Relaxed structures from a DFT study of an N vacancy near the interface of pseudomorphic Al0.5Ga0.5N on GaN(0001)

They can include metastable forms and reference structures, such as a clean host or a free molecule. Learned potentials proposed many of the starting structures, and made any amorphous part.

A periodic cell (Al40Ga120N159, net moment 1 μB), relaxed in r2SCAN:
319
Lattice="12.7344 0 0 0 11.0283 0 0 0 25.6158" pbc="T T T"
N 0 1.84 0.727
N 3.18 1.838 0.682
N 6.367 1.84 0.727
N 9.548 1.838 0.68
N 1.588 4.595 0.681
N 4.775 4.597 0.727
N 7.955 4.595 0.681
N 11.143 4.597 0.727
N 3.183 7.354 0.728
N 6.363 7.352 0.681
N 9.551 7.354 0.726
N 12.731 7.352 0.682
N 1.592 10.112 0.728
N 4.772 10.109 0.683
N 7.959 10.112 0.726
N 11.14 10.109 0.68
Ga 4.767 0.918 1.339
Ga 7.962 0.924 1.349
Ga 11.136 0.917 1.337
Ga 3.176 3.674 1.339
Ga 9.543 3.674 1.337
Ga 1.584 6.431 1.338
Ga 7.951 6.432 1.337
Ga 11.146 6.438 1.35
Ga 6.36 9.188 1.338
Ga 9.555 9.196 1.349
Ga 12.727 9.189 1.339
Ga 1.595 0.923 1.351
Ga 0.003 3.68 1.35
Ga 6.37 3.681 1.35
Ga 4.778 6.437 1.351
Ga 3.186 9.194 1.352
N 1.589 0.925 3.306
N 4.767 0.923 3.299
N 7.955 0.925 3.304
N 11.136 0.923 3.296
N 3.175 3.679 3.299
N 6.362 3.682 3.305
N 9.543 3.679 3.297
N 12.731 3.682 3.305
N 1.585 6.436 3.297
N 4.771 6.438 3.306
N 7.951 6.437 3.295
N 11.14 6.44 3.304
N 3.179 9.195 3.307
N 6.36 9.194 3.297
N 9.548 9.198 3.304
N 12.728 9.195 3.299
Ga 3.178 1.843 3.942
Ga 6.361 1.842 3.933
Ga 9.547 1.842 3.936
Ga 12.728 1.842 3.934
Ga 1.587 4.6 3.938
Ga 4.767 4.599 3.935
Ga 7.953 4.601 3.934
Ga 11.136 4.599 3.932
Ga 3.176 7.356 3.936
Ga 6.362 7.357 3.936
Ga 9.544 7.358 3.93
Ga 12.731 7.358 3.937
Ga 1.586 10.115 3.937
Ga 4.77 10.114 3.938
Ga 7.953 10.114 3.933
Ga 11.139 10.116 3.938
N 3.173 1.846 5.901
N 6.358 1.844 5.891
N 9.545 1.842 5.892
N 12.726 1.847 5.892
N 1.582 4.603 5.895
N 4.762 4.601 5.895
N 7.947 4.603 5.889
N 11.132 4.604 5.89
N 3.173 7.359 5.895
N 6.357 7.36 5.892
N 9.54 7.363 5.888
N 12.73 7.362 5.893
N 1.584 10.12 5.897
N 4.767 10.116 5.895
N 7.95 10.117 5.891
N 11.136 10.12 5.896
Ga 1.579 0.93 6.538
Ga 4.766 0.926 6.528
Ga 7.95 0.926 6.526
Ga 11.139 0.93 6.534
Ga 3.17 3.685 6.535
Ga 6.355 3.683 6.525
Ga 9.538 3.682 6.519
Ga 12.724 3.684 6.526
Ga 1.583 6.438 6.533
Ga 4.765 6.44 6.528
Ga 7.95 6.442 6.522
Ga 11.133 6.446 6.519
Ga 3.174 9.197 6.529
Ga 6.359 9.198 6.526
Ga 9.543 9.201 6.526
Ga 12.727 9.2 6.529
N 1.572 0.936 8.501
N 4.764 0.927 8.485
N 7.949 0.929 8.484
N 11.142 0.937 8.494
N 3.161 3.687 8.496
N 6.35 3.684 8.483
N 9.53 3.682 8.47
N 12.715 3.691 8.483
N 1.579 6.434 8.493
N 4.762 6.442 8.487
N 7.948 6.445 8.478
N 11.13 6.454 8.473
N 3.171 9.198 8.489
N 6.358 9.2 8.482
N 9.544 9.208 8.484
N 12.725 9.203 8.485
Ga 3.174 1.846 9.122
Ga 6.356 1.846 9.119
Ga 9.543 1.848 9.116
Ga 1.563 4.598 9.139
Ga 4.759 4.603 9.119
Ga 7.944 4.606 9.109
Ga 11.117 4.613 9.092
Ga 3.169 7.358 9.123
Ga 6.357 7.362 9.115
Ga 9.537 7.368 9.112
Ga 12.725 7.365 9.115
Ga 1.58 10.121 9.123
Ga 4.766 10.117 9.118
Ga 7.948 10.12 9.119
Ga 11.137 10.126 9.123
Ga 12.721 1.87 9.152
N 11.079 4.636 11.031
N 3.181 1.843 11.075
N 6.358 1.843 11.078
N 9.549 1.847 11.071
N 12.724 1.9 11.13
N 1.553 4.591 11.115
N 4.753 4.599 11.078
N 7.935 4.609 11.063
N 3.165 7.353 11.084
N 6.356 7.361 11.07
N 9.529 7.379 11.069
N 12.729 7.366 11.07
N 1.581 10.123 11.079
N 4.769 10.114 11.074
N 7.947 10.12 11.077
N 11.144 10.134 11.08
Ga 1.585 0.936 11.718
Ga 4.769 0.921 11.718
Ga 7.957 0.93 11.705
Ga 11.145 0.944 11.739
Ga 3.166 3.674 11.713
Ga 6.353 3.683 11.701
Ga 9.521 3.686 11.696
Ga 1.573 6.434 11.723
Ga 4.766 6.439 11.704
Ga 7.947 6.444 11.709
Ga 11.122 6.463 11.687
Ga 3.175 9.197 11.707
Ga 6.36 9.196 11.715
Ga 9.547 9.214 11.706
Ga 12.728 9.201 11.718
Ga 12.642 3.757 11.81
N 11.161 6.49 13.639
N 1.668 0.89 13.66
N 4.761 0.893 13.685
N 8.008 0.943 13.658
N 11.162 0.935 13.703
N 3.173 3.641 13.678
N 6.409 3.693 13.655
N 9.519 3.659 13.662
N 1.548 6.368 13.693
N 4.81 6.444 13.658
N 7.929 6.421 13.676
N 3.224 9.182 13.661
N 6.344 9.171 13.682
N 9.593 9.231 13.659
N 12.713 9.166 13.684
Ga 11.196 4.59 14.143
Al 3.197 1.819 14.27
Ga 6.383 1.836 14.274
Al 9.577 1.844 14.261
Ga 0.106 1.901 14.311
Al 1.635 4.548 14.29
Ga 4.795 4.592 14.276
Al 7.969 4.601 14.257
Ga 3.188 7.332 14.279
Al 12.731 7.347 14.26
Al 6.37 7.352 14.262
Ga 9.547 7.37 14.271
Ga 1.605 10.086 14.283
Al 4.782 10.099 14.264
Ga 7.967 10.117 14.276
Al 11.164 10.127 14.266
N 3.161 1.805 16.165
N 6.407 1.849 16.233
N 9.529 1.811 16.156
N 1.568 4.564 16.164
N 4.814 4.602 16.234
N 7.939 4.571 16.151
N 11.21 4.591 16.153
N 6.34 7.326 16.157
N 12.711 7.326 16.153
N 3.219 7.355 16.235
N 9.587 7.361 16.228
N 1.633 10.108 16.241
N 4.75 10.08 16.16
N 7.996 10.121 16.235
N 11.117 10.08 16.16
N 0.043 1.819 16.284
Al 1.613 0.898 16.817
Ga 4.781 0.904 16.806
Al 7.974 0.917 16.798
Ga 11.14 0.899 16.808
Al 0.014 3.653 16.787
Ga 3.192 3.653 16.811
Al 6.386 3.671 16.797
Ga 9.568 3.667 16.771
Ga 1.587 6.424 16.805
Al 4.788 6.426 16.801
Ga 7.959 6.422 16.799
Al 11.159 6.417 16.768
Al 3.198 9.18 16.803
Ga 6.368 9.179 16.804
Al 9.564 9.184 16.797
Ga 12.732 9.177 16.806
N 1.641 0.925 18.707
N 8.002 0.933 18.692
N 0.041 3.69 18.685
N 6.411 3.69 18.691
N 9.533 3.654 18.74
N 4.817 6.445 18.694
N 11.184 6.438 18.669
N 3.227 9.2 18.696
N 9.593 9.202 18.691
N 4.753 0.893 18.765
N 11.114 0.89 18.769
N 3.159 3.649 18.765
N 1.566 6.406 18.762
N 7.933 6.408 18.759
N 6.343 9.165 18.763
N 12.707 9.162 18.765
Ga 0.014 1.833 19.327
Al 3.189 1.826 19.339
Ga 6.384 1.836 19.333
Al 9.554 1.832 19.326
Al 1.592 4.584 19.331
Ga 4.792 4.592 19.334
Al 7.966 4.586 19.323
Ga 11.158 4.591 19.329
Ga 3.198 7.347 19.335
Al 6.37 7.343 19.332
Ga 9.568 7.346 19.324
Al 12.732 7.338 19.326
Ga 1.606 10.1 19.339
Al 4.779 10.099 19.335
Ga 7.975 10.107 19.332
Al 11.143 10.098 19.334
N 3.154 1.813 21.229
N 9.519 1.816 21.22
N 1.561 4.568 21.223
N 7.93 4.569 21.218
N 6.337 7.326 21.224
N 12.701 7.324 21.219
N 4.744 10.083 21.226
N 11.111 10.083 21.226
N 0.036 1.852 21.292
N 6.404 1.852 21.294
N 4.812 4.608 21.295
N 11.178 4.608 21.29
N 3.219 7.364 21.296
N 9.588 7.364 21.288
N 1.627 10.12 21.299
N 7.995 10.123 21.294
Al 1.6 0.917 21.865
Ga 4.772 0.909 21.866
Al 7.969 0.918 21.863
Ga 11.137 0.91 21.86
Al 0.008 3.673 21.863
Ga 3.179 3.667 21.865
Al 6.378 3.675 21.863
Ga 9.547 3.667 21.863
Ga 1.585 6.422 21.863
Al 4.784 6.431 21.866
Ga 7.956 6.422 21.86
Al 11.15 6.43 21.864
Al 3.192 9.187 21.867
Ga 6.363 9.18 21.864
Al 9.559 9.187 21.863
Ga 12.728 9.178 21.864
N 1.629 0.938 23.76
N 4.743 0.897 23.825
N 7.997 0.938 23.759
N 11.109 0.897 23.821
N 0.037 3.695 23.759
N 3.151 3.655 23.823
N 6.405 3.695 23.759
N 9.518 3.655 23.822
N 1.558 6.411 23.822
N 7.926 6.411 23.82
N 4.813 6.452 23.76
N 11.18 6.452 23.759
N 3.222 9.209 23.762
N 6.334 9.168 23.823
N 9.588 9.208 23.758
N 12.701 9.167 23.823
Ga 0.006 1.839 24.39
Al 3.182 1.835 24.399
Ga 6.374 1.839 24.391
Al 9.55 1.835 24.398
Al 1.59 4.592 24.399
Ga 4.782 4.596 24.391
Al 7.958 4.592 24.398
Ga 11.149 4.596 24.391
Al 6.366 7.349 24.398
Al 12.732 7.349 24.399
Ga 3.19 7.353 24.391
Ga 9.557 7.353 24.39
Ga 1.598 10.11 24.391
Al 4.774 10.106 24.4
Ga 7.966 10.11 24.39
Al 11.141 10.106 24.397

A periodic cell (Al40Ga120N159, net moment 1 μB), relaxed in r2SCAN:
319
Lattice="12.7344 0 0 0 11.0283 0 0 0 25.6158" pbc="T T T"
N 0.001 1.839 0.727
N 3.181 1.837 0.681
N 6.368 1.839 0.726
N 9.548 1.837 0.68
N 1.589 4.594 0.681
N 4.776 4.596 0.727
N 7.956 4.594 0.681
N 11.143 4.596 0.726
N 3.184 7.352 0.727
N 6.364 7.351 0.682
N 9.552 7.353 0.726
N 12.732 7.351 0.68
N 1.593 10.11 0.727
N 4.772 10.108 0.68
N 7.96 10.11 0.726
N 11.14 10.108 0.681
Ga 1.596 0.921 1.349
Ga 4.769 0.915 1.337
Ga 7.963 0.922 1.349
Ga 11.136 0.915 1.337
Ga 0.004 3.679 1.349
Ga 3.177 3.673 1.337
Ga 9.544 3.673 1.337
Ga 1.585 6.429 1.337
Ga 7.953 6.429 1.339
Ga 11.147 6.436 1.35
Ga 3.188 9.192 1.349
Ga 6.361 9.187 1.337
Ga 9.555 9.192 1.349
Ga 12.728 9.185 1.337
Ga 6.372 3.679 1.35
Ga 4.78 6.435 1.351
N 1.594 0.915 3.304
N 4.774 0.913 3.296
N 7.961 0.916 3.304
N 11.14 0.913 3.297
N 0.002 3.672 3.304
N 3.182 3.671 3.297
N 6.37 3.673 3.306
N 9.549 3.671 3.296
N 1.59 6.427 3.297
N 4.777 6.429 3.306
N 7.958 6.427 3.299
N 11.145 6.429 3.304
N 3.186 9.185 3.304
N 6.365 9.184 3.297
N 9.552 9.185 3.304
N 12.732 9.182 3.296
Ga -0.001 1.832 3.932
Ga 3.186 1.835 3.936
Ga 6.367 1.833 3.933
Ga 9.551 1.835 3.936
Ga 1.593 4.59 3.937
Ga 4.775 4.589 3.935
Ga 7.961 4.59 3.939
Ga 11.142 4.589 3.934
Ga 0.001 7.345 3.939
Ga 3.182 7.345 3.935
Ga 6.369 7.348 3.937
Ga 9.551 7.345 3.935
Ga 1.591 10.102 3.93
Ga 4.777 10.105 3.936
Ga 7.959 10.104 3.932
Ga 11.143 10.103 3.934
N 0.001 1.827 5.89
N 3.187 1.832 5.892
N 6.369 1.83 5.892
N 9.551 1.833 5.893
N 1.593 4.585 5.894
N 4.776 4.585 5.895
N 7.963 4.586 5.897
N 11.144 4.585 5.892
N 0.001 7.339 5.898
N 3.183 7.34 5.894
N 6.369 7.343 5.894
N 9.554 7.34 5.895
N 1.593 10.097 5.887
N 4.777 10.101 5.892
N 7.96 10.101 5.891
N 11.143 10.097 5.889
Ga 1.596 0.907 6.517
Ga 4.778 0.911 6.525
Ga 7.96 0.911 6.526
Ga 11.14 0.907 6.519
Ga 0.001 3.666 6.525
Ga 3.183 3.669 6.531
Ga 6.369 3.667 6.53
Ga 9.556 3.669 6.534
Ga 1.593 6.42 6.533
Ga 4.777 6.423 6.528
Ga 7.96 6.423 6.53
Ga 11.143 6.418 6.536
Ga 0.001 9.179 6.523
Ga 3.185 9.179 6.524
Ga 6.369 9.182 6.526
Ga 9.551 9.179 6.525
N 1.602 0.9 8.472
N 4.779 0.909 8.481
N 7.961 0.909 8.484
N 11.136 0.901 8.47
N 0.003 3.655 8.483
N 3.18 3.668 8.492
N 6.371 3.667 8.49
N 9.563 3.669 8.495
N 1.592 6.411 8.494
N 4.778 6.42 8.487
N 7.96 6.42 8.486
N 11.145 6.408 8.499
N 0.001 9.175 8.478
N 3.187 9.174 8.482
N 6.37 9.18 8.482
N 9.55 9.173 8.483
Ga 0.001 1.81 9.092
Ga 3.188 1.827 9.113
Ga 6.369 1.827 9.119
Ga 9.554 1.829 9.117
Ga 1.581 4.572 9.136
Ga 4.776 4.583 9.123
Ga 7.968 4.585 9.125
Ga 0.001 7.34 9.119
Ga 3.184 7.336 9.119
Ga 6.371 7.342 9.118
Ga 9.552 7.335 9.122
Ga 1.593 10.091 9.111
Ga 4.778 10.099 9.114
Ga 7.961 10.098 9.118
Ga 11.143 10.094 9.11
Ga 11.162 4.569 9.151
N 0.002 1.766 11.03
N 3.191 1.83 11.068
N 6.369 1.83 11.078
N 9.556 1.834 11.071
N 1.572 4.566 11.111
N 4.774 4.582 11.085
N 7.975 4.585 11.082
N 11.188 4.554 11.13
N 0.002 7.342 11.072
N 3.181 7.332 11.077
N 6.371 7.345 11.074
N 9.553 7.332 11.078
N 1.596 10.081 11.067
N 4.779 10.101 11.07
N 7.959 10.1 11.077
N 11.141 10.086 11.064
Ga 1.605 0.89 11.687
Ga 4.778 0.911 11.713
Ga 7.965 0.915 11.705
Ga 11.135 0.893 11.697
Ga 3.179 3.663 11.72
Ga 6.376 3.67 11.707
Ga 9.569 3.668 11.739
Ga 1.583 6.42 11.71
Ga 4.779 6.425 11.705
Ga 7.96 6.424 11.72
Ga 11.151 6.416 11.716
Ga 3.189 9.175 11.701
Ga 6.368 9.183 11.715
Ga 9.552 9.175 11.705
Ga 12.733 9.178 11.711
Ga 0.027 3.559 11.807
N 1.651 0.914 13.639
N 4.748 0.912 13.68
N 11.11 0.908 13.663
N 7.996 0.955 13.658
N 3.116 3.672 13.691
N 6.403 3.704 13.662
N 9.562 3.684 13.702
N 1.554 6.436 13.676
N 7.923 6.424 13.686
N 4.805 6.454 13.659
N 11.152 6.507 13.658
N 3.22 9.208 13.655
N 6.336 9.18 13.682
N 9.577 9.228 13.657
N 12.704 9.182 13.678
Ga 0.021 1.897 14.143
Al 3.181 1.841 14.257
Ga 6.373 1.848 14.276
Al 9.563 1.859 14.262
Ga 4.775 4.603 14.278
Al 7.977 4.606 14.269
Al 1.579 4.652 14.288
Ga 11.24 4.651 14.313
Ga 3.192 7.363 14.276
Al 6.365 7.359 14.265
Ga 9.536 7.376 14.281
Al 12.721 7.367 14.267
Ga 1.594 10.106 14.272
Al 4.776 10.118 14.26
Ga 7.959 10.127 14.274
Al 11.145 10.121 14.258
N 3.151 1.831 16.151
N 9.513 1.834 16.157
N 0.029 1.9 16.153
N 6.393 1.867 16.235
N 1.553 4.588 16.162
N 4.798 4.622 16.234
N 7.917 4.589 16.162
N 6.327 7.344 16.16
N 12.693 7.348 16.162
N 3.206 7.38 16.234
N 9.569 7.391 16.24
N 1.616 10.14 16.229
N 4.738 10.101 16.156
N 7.982 10.141 16.233
N 11.107 10.108 16.153
N 11.144 4.643 16.286
Al 1.585 0.945 16.767
Ga 4.765 0.924 16.801
Al 7.961 0.934 16.798
Ga 11.141 0.942 16.772
Ga 3.175 3.677 16.803
Al 6.366 3.69 16.799
Ga 9.529 3.685 16.81
Al 12.719 3.701 16.787
Al 4.774 6.447 16.801
Ga 7.945 6.441 16.808
Ga 1.573 6.451 16.809
Al 11.133 6.463 16.816
Al 3.183 9.207 16.798
Ga 6.355 9.197 16.803
Al 9.55 9.213 16.799
Ga 12.721 9.203 16.802
N 11.113 0.917 18.741
N 1.616 0.955 18.669
N 7.99 0.95 18.692
N 0.031 3.706 18.684
N 6.396 3.707 18.693
N 4.804 6.463 18.694
N 11.171 6.474 18.706
N 3.213 9.222 18.691
N 9.581 9.226 18.693
N 4.737 0.91 18.76
N 3.146 3.668 18.76
N 9.509 3.667 18.77
N 1.554 6.425 18.764
N 7.921 6.426 18.767
N 6.33 9.182 18.762
N 12.699 9.185 18.761
Al 3.171 1.844 19.324
Al 9.545 1.845 19.327
Ga 0.003 1.856 19.328
Ga 6.37 1.853 19.332
Al 1.58 4.601 19.329
Ga 4.777 4.609 19.334
Al 7.948 4.603 19.336
Ga 11.144 4.611 19.327
Ga 3.186 7.368 19.334
Al 6.357 7.36 19.334
Ga 9.551 7.372 19.338
Al 12.725 7.364 19.337
Ga 1.594 10.13 19.325
Al 4.766 10.117 19.331
Ga 7.961 10.126 19.333
Al 11.136 10.123 19.325
N 3.142 1.824 21.218
N 9.514 1.823 21.221
N 1.552 4.582 21.222
N 7.918 4.582 21.227
N 6.327 7.339 21.225
N 12.697 7.341 21.227
N 4.736 10.096 21.223
N 11.104 10.099 21.219
N 0.028 1.864 21.29
N 6.395 1.863 21.294
N 4.802 4.62 21.295
N 11.171 4.621 21.291
N 3.211 7.378 21.294
N 9.577 7.38 21.298
N 1.62 10.138 21.288
N 7.986 10.135 21.294
Al 1.592 0.929 21.863
Ga 4.762 0.921 21.861
Al 7.961 0.929 21.864
Ga 11.131 0.922 21.863
Al 0 3.686 21.863
Ga 3.17 3.677 21.862
Al 6.367 3.685 21.866
Ga 9.539 3.677 21.861
Ga 1.58 6.435 21.864
Al 4.776 6.443 21.866
Ga 7.946 6.436 21.866
Al 11.143 6.443 21.863
Al 3.184 9.201 21.863
Ga 6.355 9.192 21.864
Al 9.553 9.202 21.864
Ga 12.722 9.196 21.861
N 1.625 0.944 23.758
N 4.738 0.903 23.821
N 7.993 0.944 23.759
N 11.107 0.903 23.822
N 0.034 3.701 23.758
N 3.147 3.659 23.821
N 6.4 3.701 23.76
N 9.514 3.659 23.821
N 1.555 6.416 23.823
N 7.922 6.417 23.824
N 4.809 6.458 23.76
N 11.176 6.458 23.759
N 3.216 9.215 23.758
N 6.33 9.174 23.823
N 9.585 9.216 23.759
N 12.698 9.175 23.821
Ga 0.003 1.845 24.39
Al 3.179 1.84 24.398
Ga 6.37 1.844 24.39
Al 9.546 1.84 24.398
Al 1.587 4.596 24.398
Ga 4.778 4.601 24.391
Al 7.954 4.596 24.398
Ga 11.145 4.601 24.389
Ga 3.186 7.359 24.39
Al 6.362 7.354 24.399
Ga 9.554 7.359 24.39
Al 12.729 7.354 24.397
Ga 1.595 10.116 24.39
Al 4.77 10.111 24.398
Ga 7.962 10.116 24.39
Al 11.138 10.111 24.399

A periodic cell (Al40Ga120N159, charge +1), relaxed in r2SCAN:
319
Lattice="12.7344 0 0 0 11.0283 0 0 0 25.6158" pbc="T T T"
N 0.001 1.84 0.731
N 3.181 1.838 0.685
N 6.368 1.84 0.73
N 9.549 1.838 0.684
N 1.589 4.595 0.686
N 4.776 4.597 0.731
N 7.957 4.595 0.684
N 11.144 4.597 0.731
N 3.184 7.354 0.731
N 6.365 7.352 0.684
N 9.552 7.354 0.73
N 12.732 7.352 0.685
N 1.593 10.111 0.731
N 4.773 10.109 0.684
N 7.96 10.111 0.73
N 11.141 10.109 0.685
Ga 4.769 0.917 1.34
Ga 11.136 0.917 1.34
Ga 3.177 3.674 1.341
Ga 9.545 3.674 1.34
Ga 1.586 6.431 1.341
Ga 7.953 6.431 1.34
Ga 6.361 9.188 1.339
Ga 12.728 9.188 1.341
Ga 1.596 0.923 1.353
Ga 7.964 0.923 1.351
Ga 0.005 3.68 1.353
Ga 6.372 3.68 1.352
Ga 4.78 6.437 1.352
Ga 11.147 6.437 1.353
Ga 3.188 9.194 1.352
Ga 9.555 9.194 1.352
N 1.592 0.921 3.309
N 4.771 0.919 3.301
N 7.96 0.921 3.307
N 11.139 0.918 3.301
N 0 3.678 3.31
N 3.18 3.676 3.302
N 6.367 3.678 3.308
N 9.548 3.675 3.301
N 1.588 6.432 3.302
N 4.775 6.434 3.309
N 7.956 6.432 3.3
N 11.143 6.434 3.309
N 3.184 9.191 3.309
N 6.364 9.19 3.299
N 9.551 9.191 3.308
N 12.731 9.189 3.302
Ga 3.183 1.839 3.938
Ga 6.365 1.838 3.931
Ga 9.55 1.839 3.936
Ga 12.732 1.838 3.933
Ga 1.591 4.596 3.937
Ga 4.772 4.595 3.933
Ga 7.958 4.596 3.936
Ga 11.14 4.595 3.933
Ga 0 7.353 3.938
Ga 3.181 7.352 3.934
Ga 6.367 7.353 3.935
Ga 9.549 7.352 3.932
Ga 1.59 10.109 3.933
Ga 4.775 10.11 3.935
Ga 7.957 10.109 3.931
Ga 11.142 10.11 3.936
N 3.181 1.84 5.899
N 6.364 1.838 5.893
N 9.549 1.838 5.897
N 12.732 1.838 5.897
N 1.589 4.595 5.899
N 4.771 4.594 5.896
N 7.957 4.595 5.896
N 11.14 4.594 5.896
N -0.001 7.351 5.9
N 3.18 7.351 5.897
N 6.365 7.352 5.894
N 9.549 7.351 5.894
N 1.589 10.11 5.896
N 4.773 10.109 5.895
N 7.957 10.108 5.892
N 11.141 10.11 5.897
Ga 1.589 0.919 6.524
Ga 4.774 0.919 6.522
Ga 7.955 0.918 6.521
Ga 11.14 0.919 6.523
Ga 3.18 3.677 6.527
Ga 6.364 3.675 6.522
Ga 9.548 3.676 6.523
Ga 12.731 3.676 6.522
Ga 1.59 6.432 6.527
Ga 4.773 6.433 6.522
Ga 7.957 6.434 6.522
Ga 11.139 6.432 6.524
Ga 3.181 9.19 6.522
Ga 6.365 9.19 6.521
Ga 9.547 9.19 6.521
Ga 12.732 9.19 6.523
N 1.586 0.92 8.492
N 4.772 0.919 8.482
N 7.954 0.917 8.483
N 11.14 0.919 8.488
N 3.175 3.678 8.495
N 6.362 3.675 8.485
N 9.549 3.676 8.488
N 12.73 3.675 8.492
N 1.589 6.427 8.495
N 4.772 6.433 8.486
N 7.956 6.433 8.482
N 11.14 6.429 8.492
N 3.179 9.19 8.486
N 6.364 9.19 8.482
N 9.548 9.189 8.485
N 12.732 9.189 8.484
Ga 3.184 1.837 9.11
Ga 6.363 1.836 9.111
Ga 9.545 1.836 9.108
Ga 12.728 1.838 9.111
Ga 1.583 4.591 9.118
Ga 4.773 4.596 9.112
Ga 7.955 4.596 9.108
Ga 11.139 4.591 9.111
Ga 3.182 7.352 9.112
Ga 6.366 7.354 9.109
Ga 9.545 7.351 9.112
Ga 12.732 7.354 9.11
Ga 1.588 10.107 9.112
Ga 4.775 10.109 9.109
Ga 7.954 10.107 9.112
Ga 11.14 10.107 9.108
N 3.183 1.839 11.072
N 6.361 1.836 11.074
N 9.546 1.836 11.068
N 12.724 1.84 11.095
N 1.574 4.587 11.112
N 4.768 4.595 11.077
N 7.957 4.596 11.069
N 11.139 4.588 11.095
N 9.548 7.347 11.077
N 0 7.354 11.073
N 3.178 7.35 11.078
N 6.368 7.353 11.07
N 1.585 10.111 11.077
N 4.775 10.11 11.069
N 7.954 10.105 11.075
N 11.142 10.108 11.069
Ga 1.595 0.919 11.694
Ga 4.774 0.916 11.709
Ga 7.953 0.915 11.698
Ga 11.125 0.91 11.702
Ga 3.187 3.67 11.703
Ga 6.366 3.675 11.695
Ga 9.534 3.667 11.702
Ga 12.716 3.666 11.717
Ga 1.587 6.442 11.703
Ga 4.777 6.436 11.698
Ga 7.954 6.432 11.708
Ga 11.142 6.438 11.694
Ga 3.184 9.195 11.695
Ga 6.363 9.188 11.709
Ga 9.548 9.188 11.697
Ga 12.729 9.192 11.708
N 4.739 0.906 13.678
N 7.988 0.933 13.653
N 11.106 0.905 13.673
N 1.611 0.964 13.652
N 3.158 3.66 13.676
N 6.404 3.692 13.652
N 9.523 3.651 13.672
N 1.563 6.423 13.676
N 7.93 6.414 13.677
N 11.191 6.43 13.652
N 4.808 6.456 13.655
N 3.209 9.224 13.652
N 6.334 9.174 13.678
N 9.587 9.202 13.653
N 12.703 9.172 13.678
Al 3.187 1.839 14.266
Ga 6.368 1.836 14.275
Al 9.54 1.832 14.262
Ga 12.715 1.836 14.26
Ga 4.804 4.606 14.277
Al 7.958 4.599 14.262
Ga 11.13 4.583 14.261
Al 1.72 4.671 14.297
Ga 9.549 7.348 14.275
Al 0.001 7.357 14.265
Ga 3.204 7.379 14.277
Al 6.372 7.357 14.262
Ga 1.585 10.115 14.276
Al 4.778 10.116 14.262
Ga 7.959 10.106 14.274
Al 11.142 10.103 14.262
N 1.557 4.578 16.142
N 3.153 1.823 16.154
N 9.517 1.819 16.151
N 0.029 1.872 16.206
N 6.397 1.857 16.23
N 4.806 4.615 16.23
N 7.93 4.577 16.153
N 11.185 4.607 16.206
N 6.336 7.334 16.155
N 12.704 7.338 16.153
N 3.213 7.373 16.23
N 9.585 7.368 16.227
N 1.62 10.134 16.228
N 4.743 10.092 16.154
N 7.99 10.126 16.229
N 11.111 10.095 16.153
Al 1.601 0.926 16.795
Ga 4.772 0.913 16.808
Al 7.961 0.92 16.801
Ga 11.127 0.916 16.802
Al 0.006 3.682 16.8
Ga 3.19 3.664 16.814
Al 6.376 3.678 16.803
Ga 9.54 3.667 16.803
Ga 1.583 6.448 16.814
Al 4.784 6.44 16.804
Ga 7.952 6.43 16.807
Al 11.151 6.442 16.795
Al 3.19 9.2 16.802
Ga 6.36 9.187 16.806
Al 9.555 9.194 16.8
Ga 12.726 9.193 16.808
N 1.624 0.945 18.683
N 7.995 0.941 18.69
N 0.038 3.7 18.683
N 6.404 3.699 18.691
N 4.811 6.456 18.692
N 11.18 6.451 18.683
N 3.218 9.214 18.691
N 9.588 9.212 18.689
N 4.743 0.903 18.761
N 11.114 0.905 18.754
N 3.151 3.661 18.759
N 9.523 3.661 18.754
N 1.561 6.415 18.759
N 7.928 6.417 18.76
N 6.335 9.174 18.761
N 12.703 9.173 18.76
Ga 0.009 1.846 19.339
Al 3.179 1.836 19.336
Ga 6.376 1.844 19.339
Al 9.547 1.837 19.334
Al 1.588 4.595 19.339
Ga 4.787 4.603 19.34
Al 7.956 4.595 19.335
Ga 11.152 4.601 19.339
Ga 3.194 7.361 19.34
Al 6.364 7.352 19.337
Ga 9.56 7.358 19.336
Al 12.729 7.351 19.336
Ga 1.599 10.117 19.337
Al 4.772 10.109 19.337
Ga 7.968 10.115 19.338
Al 11.138 10.108 19.335
N 3.147 1.819 21.223
N 9.517 1.82 21.222
N 1.556 4.576 21.225
N 7.925 4.576 21.223
N 6.332 7.333 21.225
N 12.699 7.333 21.223
N 4.74 10.09 21.225
N 11.108 10.092 21.223
N 0.032 1.859 21.293
N 6.399 1.858 21.295
N 4.807 4.615 21.295
N 11.175 4.615 21.293
N 3.215 7.372 21.295
N 9.584 7.372 21.293
N 1.623 10.131 21.293
N 7.991 10.129 21.294
Al 1.596 0.924 21.871
Ga 4.766 0.915 21.869
Al 7.964 0.923 21.869
Ga 11.133 0.916 21.869
Al 0.005 3.681 21.872
Ga 3.175 3.672 21.87
Al 6.373 3.68 21.87
Ga 9.542 3.672 21.869
Ga 1.583 6.43 21.87
Al 4.781 6.438 21.87
Ga 7.951 6.429 21.869
Al 11.148 6.438 21.87
Al 3.188 9.196 21.87
Ga 6.359 9.187 21.869
Al 9.556 9.195 21.869
Ga 12.725 9.187 21.869
N 1.627 0.942 23.762
N 4.741 0.901 23.825
N 7.995 0.942 23.761
N 11.108 0.901 23.825
N 0.036 3.698 23.763
N 3.149 3.658 23.825
N 6.403 3.699 23.762
N 9.517 3.658 23.825
N 1.557 6.415 23.825
N 7.925 6.415 23.824
N 4.811 6.456 23.762
N 11.179 6.455 23.762
N 3.219 9.213 23.762
N 6.333 9.172 23.825
N 9.587 9.212 23.761
N 12.7 9.172 23.824
Ga 0.005 1.842 24.396
Al 3.18 1.838 24.403
Ga 6.372 1.843 24.395
Al 9.548 1.838 24.403
Al 1.589 4.595 24.404
Ga 4.781 4.6 24.395
Al 7.956 4.595 24.403
Ga 11.148 4.6 24.396
Ga 3.189 7.357 24.396
Al 6.364 7.352 24.402
Ga 9.556 7.357 24.395
Al 12.731 7.352 24.403
Ga 1.597 10.114 24.396
Al 4.772 10.109 24.402
Ga 7.964 10.114 24.394
Al 11.14 10.109 24.403
